Relaxed structures from a DFT study of gaseous SnF4(OMe2); name: (dimethyl ether)tetrafluorotin

They can include metastable forms and fragments. An ion may have rearranged or come apart. Learned potentials proposed many of the starting structures.

The neutral form of SnF4(OMe2) (2 C, 4 F, 6 H, 1 O and 1 Sn atoms, singlet), relaxed in ωB97X-D3(BJ):
14
pbc="F F F"
Sn -1.383 -0.835 -0.826
F -1.053 -1.676 0.85
F -0.18 -1.242 -2.238
F -2.286 0.836 -0.797
F -2.841 -1.907 -1.396
C 1.601 -0.229 -0.057
O 0.326 0.434 -0.148
C 0.07 1.286 0.985
H 1.727 -0.812 -0.976
H 1.618 -0.887 0.826
H 2.389 0.535 0.017
H 0.028 0.683 1.905
H -0.89 1.782 0.804
H 0.874 2.033 1.051

The cation of SnF4(OMe2) (2 C, 4 F, 6 H, 1 O and 1 Sn atoms, charge +1, doublet), relaxed in ωB97X-D3(BJ):
14
pbc="F F F"
Sn 0.846 1.629 -2.183
F 0.289 1.341 -3.939
F -0.649 1.812 -1.028
F 2.029 3.051 -1.958
F 1.555 0.037 -1.434
C 0.449 -1.684 0.996
O -0.022 -0.483 1.555
C -1.362 -0.088 1.402
H -0.365 -2.371 0.73
H 1.187 -2.094 1.708
H 1.031 -1.357 0.099
H -1.326 0.693 0.599
H -1.646 0.438 2.329
H -2.017 -0.925 1.123

The anion of SnF4(OMe2) (2 C, 4 F, 6 H, 1 O and 1 Sn atoms, charge -1, doublet), relaxed in ωB97X-D3(BJ):
14
pbc="F F F"
Sn 2.139 -0.773 -1.454
F 1.831 1.128 -1.77
F 2.671 -1.215 -3.344
F 0.306 -1.428 -1.611
F 2.085 -0.624 0.562
C -1.273 -0.672 1.399
O -1.631 0.693 1.287
C -0.806 1.362 0.346
H -1.385 -1.2 0.434
H -1.942 -1.125 2.149
H -0.221 -0.789 1.716
H 0.258 1.315 0.634
H -1.134 2.413 0.312
H -0.898 0.917 -0.661

The neutral form of SnF3(OMe2) (2 C, 3 F, 6 H, 1 O and 1 Sn atoms, doublet), relaxed in ωB97X-D3(BJ):
13
pbc="F F F"
Sn 1.295 -1.374 0.962
F 0.896 -0.387 2.597
F -0.208 -2.33 0.158
F 2.66 -0.736 -0.28
C -1.102 0.658 0.651
O 0.175 0.362 0.06
C 0.129 0.392 -1.376
H -1.427 1.653 0.31
H -1.838 -0.107 0.358
H -0.96 0.659 1.737
H 1.147 0.201 -1.733
H -0.562 -0.382 -1.745
H -0.205 1.39 -1.699

The cation of SnF3(OMe2) (2 C, 3 F, 6 H, 1 O and 1 Sn atoms, charge +1, singlet), relaxed in ωB97X-D3(BJ):
13
pbc="F F F"
Sn -1.412 1.185 0.357
F -0.552 2.798 0.01
F -2.686 0.707 -0.91
F -1.764 0.853 2.153
C 0.364 -0.622 -1.371
O 0.02 -0.221 0.002
C 1.02 -0.572 1.025
H -0.497 -0.374 -2.006
H 1.265 -0.076 -1.68
H 0.528 -1.708 -1.363
H 1.16 -1.66 0.983
H 0.605 -0.279 1.997
H 1.95 -0.032 0.803

The anion of SnF3(OMe2) (2 C, 3 F, 6 H, 1 O and 1 Sn atoms, charge -1, singlet), relaxed in ωB97X-D3(BJ):
13
pbc="F F F"
Sn 1.473 -2.562 0.733
F 0.452 -1.885 2.314
F -0.066 -2.34 -0.532
F 2.268 -0.774 0.299
C -0.835 0.787 0.793
O -0.907 1.564 -0.395
C -0.135 0.979 -1.429
H -1.207 -0.239 0.63
H 0.203 0.701 1.159
H -1.455 1.291 1.551
H -0.228 1.628 -2.315
H 0.928 0.89 -1.137
H -0.491 -0.039 -1.67
